Relaxed structures from a DFT study of anatase TiO2 with 2 Al for Ti and 2 Sb for Ti in 8 formula units; lowest arrangement found, stress-free

They can include metastable forms, forms that only their symmetry keeps from distorting, and reference structures, such as a clean host or a free molecule. Many lattices were held, and may come from another functional. Learned potentials proposed many of the starting structures, and made any amorphous part.

A crystal, started in the anatase structure (AlTi2SbO8), loosely relaxed in PBEsol with the lattice free:
{"group": "P2", "cell": {"a": 5.378, "b": 5.378, "c": 5.459, "beta": 118.96}, "sites": [["Al", "1a", 0, 0.7481, 0], ["O", "2e", 0.197, 0.7399, 0.4003], ["O", "2e", 0.2085, 0.5025, 0.9133], ["O", "2e", 0.2888, 0.2477, 0.5861], ["O", "2e", 0.2917, 0.999, 0.0858], ["Sb", "1d", 0.5, 0.988, 0.5], ["Ti", "1b", 0, 0.4973, 0.5], ["Ti", "1c", 0.5, 0.2687, 0]]}

A crystal, started in the anatase structure (AlTi2SbO8), loosely relaxed in PBEsol with the lattice free:
{"group": "C222", "cell": {"a": 5.312, "b": 9.773, "c": 5.319}, "sites": [["Al", "2d", 0, 0, 0.5], ["O", "4g", 0, 0.2955, 0], ["O", "4h", 0, 0.1994, 0.5], ["O", "8l", 0.2452, 0.0453, 0.7435], ["Sb", "2b", 0, 0.5, 0], ["Ti", "4k", 0.25, 0.25, 0.7351]]}

A crystal, started in the anatase structure (AlTi2SbO8), relaxed in PBEsol with the lattice free:
{"group": "C2/m", "cell": {"a": 7.595, "b": 7.501, "c": 9.655, "beta": 90.15}, "sites": [["Al", "4i", 0.1181, 0, 0.6231], ["O", "4i", 0.1199, 0, 0.4245], ["O", "4i", 0.1219, 0, 0.8264], ["O", "4i", 0.1267, 0.5, 0.8317], ["O", "4i", 0.1283, 0.5, 0.4156], ["O", "8j", 0.1252, 0.2503, 0.0807], ["O", "8j", 0.1254, 0.2444, 0.67], ["Sb", "4i", 0.1323, 0.5, 0.624], ["Ti", "8j", 0.1244, 0.2426, 0.8776]]}

A crystal, started in the anatase structure (AlTi2SbO8), relaxed in r2SCAN+rVV10 with the lattice free:
{"group": "C2/m", "cell": {"a": 7.577, "b": 7.501, "c": 9.584, "beta": 90.16}, "sites": [["Al", "4i", 0.118, 0, 0.6225], ["O", "4i", 0.1201, 0, 0.4232], ["O", "4i", 0.1222, 0, 0.8255], ["O", "4i", 0.1263, 0.5, 0.8312], ["O", "4i", 0.1279, 0.5, 0.4147], ["O", "8j", 0.1253, 0.2498, 0.0816], ["O", "8j", 0.1255, 0.2448, 0.6671], ["Sb", "4i", 0.1323, 0.5, 0.6235], ["Ti", "8j", 0.1244, 0.2424, 0.8763]]}

A crystal, started in the anatase structure (AlTi2SbO8), relaxed in LDA with the lattice free:
{"group": "C2/m", "cell": {"a": 7.533, "b": 7.44, "c": 9.583, "beta": 90.16}, "sites": [["Al", "4i", 0.1184, 0, 0.6232], ["O", "4i", 0.1197, 0, 0.4243], ["O", "4i", 0.1219, 0, 0.8265], ["O", "4i", 0.1266, 0.5, 0.8321], ["O", "4i", 0.1284, 0.5, 0.4153], ["O", "8j", 0.1252, 0.2503, 0.081], ["O", "8j", 0.1255, 0.2443, 0.6698], ["Sb", "4i", 0.1323, 0.5, 0.6241], ["Ti", "8j", 0.1244, 0.2427, 0.8777]]}
